Relaxed surfaces of Ge7Pd7Mg5Li17Te4 (R3m)

Miller indices refer to the conventional cell with roughly a = 4.4 Å, c = 117.8 Å. A slab's termination, or an adsorbate's site, needn't be the most stable one. Unless it was free, the lattice is the bulk crystal's, which may come from another functional.

A (0001) slab (7 Ge, 17 Li, 5 Mg, 7 Pd and 4 Te atoms), relaxed in r2SCAN+rVV10 with the first 32 atoms held:
40
Lattice="4.3785 0 0 -2.1893 3.7919 0 0 0 52.1289" pbc="T T F"
Te 2.189 1.264 12.032
Li 0 0 13.172
Li 0 2.528 14.162
Pd 2.189 1.264 15.009
Ge 0 0 15.786
Li 0 2.528 16.653
Mg 2.189 1.264 17.589
Pd 0 0 18.463
Ge 0 2.528 19.411
Li 2.189 1.264 20.253
Mg 0 0 21.169
Pd 0 2.528 22.087
Ge 2.189 1.264 22.928
Li 0 0 23.887
Li 0 2.528 24.661
Ge 2.189 1.264 25.633
Pd 0 0 26.464
Mg 0 2.528 27.362
Li 2.189 1.264 28.322
Ge 0 0 29.171
Pd 0 2.528 30.053
Mg 2.189 1.264 30.987
Li 0 0 31.851
Ge 0 2.528 32.738
Pd 2.189 1.264 33.673
Mg 0 0 34.535
Li 0 2.528 35.487
Ge 2.189 1.264 36.347
Pd 0 0 37.12
Li 0 2.528 37.971
Li 2.189 1.264 38.958
Te 0 0 40.094
Li 0 0 7.346
Te 0 2.528 8.134
Li 2.189 1.264 9.19
Li 0 2.528 10.944
Li 0 2.528 41.184
Li 0 0 42.937
Te 0 2.528 43.996
Li 2.189 1.264 44.789

A (0001) slab (7 Ge, 17 Li, 5 Mg, 7 Pd and 4 Te atoms), relaxed in r2SCAN+rVV10 with the first 31 atoms held:
40
Lattice="4.3785 0 0 -2.1893 3.7919 0 0 0 52.1592" pbc="T T F"
Te 2.189 1.264 11.989
Li 0 0 13.005
Li 2.189 1.264 14.786
Te 0 0 15.86
Li 0 2.528 17
Li 2.189 1.264 17.991
Pd 0 0 18.837
Ge 0 2.528 19.615
Li 2.189 1.264 20.481
Mg 0 0 21.417
Pd 0 2.528 22.292
Ge 2.189 1.264 23.24
Li 0 0 24.082
Mg 0 2.528 24.997
Pd 2.189 1.264 25.915
Ge 0 0 26.757
Li 0 2.528 27.715
Li 2.189 1.264 28.489
Ge 0 0 29.462
Pd 0 2.528 30.292
Mg 2.189 1.264 31.191
Li 0 0 32.15
Ge 0 2.528 33
Pd 2.189 1.264 33.881
Mg 0 0 34.816
Li 0 2.528 35.68
Ge 2.189 1.264 36.567
Pd 0 0 37.501
Mg 0 2.528 38.363
Li 2.189 1.264 39.315
Ge 0 0 40.175
Li 0 0 7.343
Te 0 2.528 8.143
Li 2.189 1.264 9.191
Li 0 2.528 10.974
Pd 0 2.528 40.959
Li 2.189 1.264 41.788
Li 0 0 42.783
Te 0 2.528 43.941
Li 2.189 1.264 44.896
